Relaxed point defects in ZrZnNi4 (F-43m)

Each is one defect in a periodic cell, named by the atoms that it adds and removes. Nearby atoms may have rearranged, and its site needn't be the most stable one. Unless it was free, the lattice is the bulk crystal's, which may come from another functional.

One interstitial C atom (CNi32Zn8Zr8), relaxed in r2SCAN with the lattice free:
49
Lattice="-6.7732 -0.0648 6.7732 0 6.7084 6.7083 -6.7083 0 -6.7083" pbc="T T T"
Ni -7.549 0.809 -4.176
Zr -10.048 0.01 -3.248
Ni -5.89 0.809 -2.518
Zn -8.145 1.913 -1.922
C -9.274 0.784 -0.793
Ni -4.219 0.802 -0.81
Ni -5.89 2.51 -0.818
Ni -7.548 4.168 -0.818
Ni -11.098 0.732 -0.741
Zr -6.818 0.01 -0.018
Zr -10.048 3.24 -0.018
Zr -3.4 3.27 0.042
Zr -6.787 6.658 0.042
Ni -2.548 0.802 0.861
Ni -7.584 2.474 0.895
Ni -5.925 4.133 0.881
Ni -9.326 0.732 1.032
Zn -11.785 1.577 1.718
Zn -5.078 1.59 1.72
Zn -8.468 4.98 1.72
Ni -2.54 2.51 2.532
Ni -10.906 4.155 2.545
Ni -7.613 0.76 2.606
Ni -9.298 2.445 2.606
Ni -4.239 4.133 2.567
Ni -5.925 5.819 2.567
Zr -6.763 3.295 3.406
Zr -3.4 6.658 3.43
Ni -10.985 2.454 4.246
Ni -4.253 2.474 4.226
Ni -2.54 4.168 4.191
Ni -7.584 5.805 4.226
Ni -5.964 0.76 4.255
Ni -9.298 4.094 4.255
Zn -8.453 1.605 5.095
Zn -11.785 4.982 5.123
Zn -5.078 4.98 5.11
Ni -5.964 2.445 5.94
Ni -7.613 4.094 5.94
Ni -2.548 5.839 5.898
Ni -9.326 5.668 5.968
Ni -5.903 4.155 7.548
Ni -7.604 2.454 7.627
Ni -4.217 5.841 7.567
Ni -11.023 5.743 7.665
Zn -8.481 4.982 8.427
Ni -5.903 5.86 9.254
Zr -6.678 3.38 10.028
Ni -7.604 5.782 10.954
